Relaxed structures: Fm-3m TiN(100) on I4/mmm Ba2ZnN2(001)

10 cells of TiN(100) on 5 of Ba2ZnN2(001), with [021] along [2-10]; the film is strained by −2.1% and −2.1% in the plane and +0.9% along its normal. The learned potential PET-MAD placed the film on the substrate, for up to three pairs of terminations. DFT then relaxed up to 6 Å on each side of the interface, with the rest of the substrate held and the rest of the film rigid, and the same atoms of each slab alone.

The interface (40 Ba, 100 N, 60 Ti and 20 Zn atoms), relaxed in r2SCAN+rVV10:
220
Lattice="4.1458 8.2916 0 -8.2916 4.1458 0 0 0 50.4" pbc="T T F"
Ba -8.281 4.144 6.58
Ba -4.135 4.144 6.58
Ba 0.011 4.144 6.58
Ba -4.135 8.29 6.58
Ba 0.011 8.29 6.58
N -2.063 2.071 6.967
N -6.208 6.216 6.967
N -2.063 6.216 6.967
N 2.083 6.216 6.967
N -2.063 10.362 6.967
Zn -2.07 2.073 8.773
Zn -6.216 6.219 8.773
Zn -2.07 6.219 8.773
Zn 2.076 6.219 8.773
Zn -2.07 10.364 8.773
N -2.077 2.079 10.59
N -6.223 6.224 10.59
N -2.077 6.224 10.59
N 2.069 6.224 10.59
N -2.077 10.37 10.59
Ba -4.148 4.145 10.73
Ba -0.003 4.145 10.73
Ba -4.149 8.291 10.73
Ba -0.003 8.291 10.73
Ba 4.143 8.291 10.73
Ba -2.073 2.073 13.164
Ba -6.219 6.219 13.164
Ba -2.073 6.219 13.164
Ba 2.073 6.219 13.164
Ba -2.073 10.364 13.164
N 0 0 13.346
N -4.146 4.146 13.346
N 0 4.146 13.346
N -4.146 8.291 13.346
N 0 8.291 13.346
Zn 0 0 15.17
Zn -4.146 4.146 15.17
Zn 0 4.146 15.17
Zn -4.146 8.291 15.17
Zn 0 8.291 15.17
N 0 0 16.994
N -4.146 4.146 16.994
N 0 4.146 16.994
N -4.146 8.291 16.994
N 0 8.291 16.994
Ba -2.073 2.073 17.176
Ba -6.219 6.219 17.176
Ba -2.073 6.219 17.176
Ba 2.073 6.219 17.176
Ba -2.073 10.364 17.176
Ba 0 0 19.621
Ba -4.146 4.146 19.621
Ba 0 4.146 19.621
Ba -4.146 8.292 19.621
Ba 0 8.292 19.621
N -2.073 2.073 19.803
N -6.219 6.219 19.803
N -2.073 6.219 19.803
N 2.073 6.219 19.803
N -2.073 10.364 19.803
Zn -2.073 2.073 21.627
Zn -6.219 6.219 21.627
Zn -2.073 6.219 21.627
Zn 2.073 6.219 21.627
Zn -2.073 10.364 21.627
N -2.073 2.073 23.452
N -6.219 6.219 23.452
N -2.073 6.219 23.452
N 2.073 6.219 23.452
N -2.073 10.364 23.452
Ba 0 0 23.633
Ba -4.146 4.146 23.633
Ba 0 4.146 23.633
Ba -4.146 8.291 23.633
Ba 0 8.291 23.633
Ba -2.067 2.08 26.094
Ba -6.231 6.242 26.099
Ba -2.075 6.247 26.092
Ba 2.064 6.241 26.071
Ba -2.099 10.377 26.107
N -0.001 4.037 26.194
N -0.019 8.235 26.193
N -4.085 8.274 26.18
N 4.116 8.268 26.173
N -4.158 4.175 26.831
Zn -0.001 0.096 27.985
Zn -0.063 4.24 27.994
Zn -4.174 8.339 27.99
Zn -0.042 8.436 27.997
Zn -4.179 4.292 28.614
N 0.058 0.339 29.761
N -0.07 4.545 29.769
N -4.31 8.511 29.773
N -0.165 8.756 29.763
Ba -2.112 2.073 30.16
Ba 2.054 6.225 30.18
Ba -6.425 6.494 30.184
Ba -1.961 6.508 30.166
Ba -2.255 10.458 30.187
N -4.187 4.393 30.52
Ti -4.182 4.405 32.354
N -2.931 2.757 32.947
N -2.528 5.666 32.941
N -0.033 2.34 32.995
N -5.839 3.162 32.958
N -5.435 6.067 32.951
N -2.112 8.564 32.994
N 0.389 5.269 33.067
N 3.686 7.713 33.081
N 0.813 8.142 33.073
N -5.035 8.991 33.069
Ti -1.272 4.019 33.202
Ti -7.091 4.805 33.222
Ti -3.792 7.325 33.203
Ti -0.432 9.797 33.216
Ti -1.668 1.062 33.291
Ti 1.6 3.624 33.283
Ti -0.828 6.929 33.284
Ti -3.392 10.2 33.293
Ti 2.035 6.497 33.358
Ti -2.965 2.804 35.238
Ti -5.795 3.198 35.242
N 1.624 3.578 35.246
N -1.291 4.003 35.203
N -4.183 4.416 35.245
N -7.075 4.829 35.214
Ti -2.57 5.633 35.233
Ti -5.399 6.029 35.238
N -0.877 6.9 35.246
N -3.771 7.308 35.204
N -0.451 9.815 35.211
N -1.7 1.11 35.251
Ti -0.037 2.344 35.262
Ti 0.357 5.243 35.294
N 2.035 6.489 35.301
Ti 3.712 7.736 35.303
Ti 0.788 8.168 35.3
Ti -2.112 8.561 35.261
Ti -5.011 8.957 35.296
N -3.345 10.224 35.252
Ti -1.692 1.103 37.327
Ti 1.617 3.584 37.324
Ti -1.29 4.003 37.311
Ti -7.077 4.83 37.315
Ti -0.87 6.907 37.324
Ti -3.771 7.31 37.311
Ti -0.451 9.814 37.314
Ti -3.351 10.216 37.327
N -0.038 2.344 37.391
N -2.941 2.763 37.379
N -5.837 3.174 37.381
Ti -4.183 4.417 37.378
N 0.37 5.246 37.405
N -2.529 5.659 37.377
N -5.426 6.071 37.379
Ti 2.035 6.489 37.355
N 3.7 7.733 37.409
N 0.791 8.154 37.408
N -2.111 8.562 37.391
N -5.013 8.97 37.406
N -1.695 1.099 39.476
Ti -0.038 2.345 39.509
Ti -2.94 2.759 39.509
Ti -5.842 3.174 39.509
N 1.621 3.587 39.476
N -1.281 4.002 39.476
N -4.183 4.416 39.476
N -7.085 4.831 39.476
Ti 0.377 5.247 39.509
Ti -2.526 5.662 39.509
Ti -5.428 6.076 39.509
N 2.036 6.489 39.476
N -0.866 6.904 39.476
N -3.768 7.318 39.476
Ti 3.693 7.734 39.509
Ti 0.791 8.149 39.509
Ti -2.111 8.563 39.509
Ti -5.013 8.978 39.509
N -0.452 9.806 39.476
N -3.354 10.22 39.476
Ti -1.699 1.099 41.598
N -0.039 2.342 41.621
N -2.941 2.757 41.621
N -5.843 3.172 41.621
Ti 1.618 3.586 41.598
Ti -1.284 4.001 41.598
Ti -4.186 4.416 41.598
Ti -7.088 4.83 41.598
N 0.376 5.245 41.621
N -2.526 5.659 41.621
N -5.428 6.074 41.621
Ti 2.032 6.488 41.598
Ti -0.87 6.903 41.598
Ti -3.772 7.318 41.598
N 3.693 7.732 41.621
N 0.791 8.146 41.621
N -2.111 8.561 41.621
N -5.013 8.976 41.621
Ti -0.455 9.805 41.598
Ti -3.357 10.22 41.598
Ti -0.039 2.342 43.622
Ti -2.941 2.757 43.622
Ti -5.843 3.172 43.622
Ti 0.376 5.245 43.622
Ti -2.526 5.659 43.622
Ti -5.428 6.074 43.622
Ti 3.693 7.732 43.622
Ti 0.791 8.147 43.622
Ti -2.112 8.561 43.622
Ti -5.013 8.976 43.622
N -1.696 1.1 43.828
N 1.62 3.588 43.828
N -1.282 4.002 43.828
N -4.184 4.417 43.828
N -7.086 4.831 43.828
N 2.035 6.49 43.828
N -0.867 6.904 43.828
N -3.769 7.319 43.828
N -0.453 9.806 43.828
N -3.355 10.221 43.828

The strained slab of Fm-3m TiN(100) alone (60 N and 60 Ti atoms), relaxed in r2SCAN+rVV10:
120
Lattice="4.1458 8.2916 0 -8.2916 4.1458 0 0 0 24" pbc="T T F"
N -0.041 2.342 6.624
N -2.943 2.757 6.624
N -5.845 3.171 6.624
N 0.373 5.244 6.624
N -2.529 5.659 6.624
N -5.431 6.074 6.624
N 3.69 7.732 6.624
N 0.788 8.146 6.624
N -2.114 8.561 6.624
N -5.016 8.976 6.624
Ti -1.7 1.099 6.818
Ti 1.617 3.586 6.818
Ti -1.285 4.001 6.817
Ti -4.187 4.415 6.817
Ti -7.089 4.83 6.817
Ti 2.032 6.488 6.818
Ti -0.87 6.903 6.818
Ti -3.772 7.317 6.817
Ti -0.456 9.805 6.817
Ti -3.358 10.219 6.818
N -1.699 1.099 8.806
N 1.617 3.586 8.806
N -1.285 4.001 8.806
N -4.187 4.415 8.806
N -7.089 4.83 8.806
N 2.032 6.488 8.806
N -0.87 6.903 8.806
N -3.772 7.317 8.806
N -0.456 9.805 8.806
N -3.358 10.22 8.806
Ti -0.041 2.342 8.857
Ti -2.943 2.757 8.857
Ti -5.845 3.172 8.857
Ti 0.374 5.244 8.857
Ti -2.528 5.659 8.857
Ti -5.43 6.074 8.857
Ti 3.69 7.732 8.857
Ti 0.788 8.146 8.857
Ti -2.114 8.561 8.857
Ti -5.016 8.976 8.857
Ti -1.699 1.099 10.902
Ti 1.618 3.586 10.902
Ti -1.284 4.001 10.901
Ti -4.186 4.415 10.901
Ti -7.088 4.83 10.901
Ti 2.032 6.488 10.902
Ti -0.87 6.903 10.902
Ti -3.772 7.317 10.901
Ti -0.455 9.805 10.901
Ti -3.357 10.22 10.902
N -0.04 2.343 10.975
N -2.943 2.757 10.976
N -5.844 3.172 10.976
N 0.374 5.245 10.976
N -2.528 5.659 10.976
N -5.43 6.074 10.975
N 3.691 7.732 10.975
N 0.789 8.147 10.976
N -2.113 8.561 10.975
N -5.015 8.976 10.976
N -1.698 1.098 13.051
Ti -0.041 2.344 13.084
Ti -2.943 2.758 13.084
Ti -5.845 3.173 13.084
N 1.618 3.586 13.051
N -1.284 4 13.051
N -4.186 4.415 13.051
N -7.088 4.829 13.051
Ti 0.374 5.246 13.084
Ti -2.529 5.66 13.084
Ti -5.431 6.075 13.084
N 2.033 6.488 13.051
N -0.869 6.902 13.051
N -3.771 7.317 13.051
Ti 3.69 7.733 13.084
Ti 0.788 8.148 13.084
Ti -2.114 8.562 13.084
Ti -5.016 8.977 13.084
N -0.455 9.804 13.051
N -3.357 10.219 13.051
Ti -1.702 1.098 15.173
N -0.042 2.341 15.196
N -2.943 2.756 15.196
N -5.846 3.17 15.196
Ti 1.615 3.585 15.173
Ti -1.287 4 15.173
Ti -4.189 4.414 15.173
Ti -7.091 4.829 15.173
N 0.373 5.243 15.196
N -2.529 5.658 15.196
N -5.431 6.072 15.196
Ti 2.029 6.487 15.173
Ti -0.873 6.902 15.173
Ti -3.775 7.316 15.173
N 3.69 7.731 15.196
N 0.788 8.145 15.196
N -2.114 8.56 15.196
N -5.016 8.974 15.196
Ti -0.458 9.804 15.173
Ti -3.36 10.218 15.173
Ti -0.042 2.341 17.197
Ti -2.944 2.756 17.197
Ti -5.846 3.17 17.197
Ti 0.373 5.243 17.197
Ti -2.529 5.658 17.197
Ti -5.431 6.072 17.197
Ti 3.69 7.731 17.197
Ti 0.788 8.145 17.197
Ti -2.115 8.56 17.197
Ti -5.016 8.974 17.197
N -1.699 1.099 17.404
N 1.617 3.586 17.404
N -1.285 4.001 17.404
N -4.187 4.415 17.404
N -7.089 4.83 17.404
N 2.032 6.488 17.404
N -0.87 6.903 17.404
N -3.772 7.317 17.404
N -0.456 9.805 17.404
N -3.358 10.22 17.404
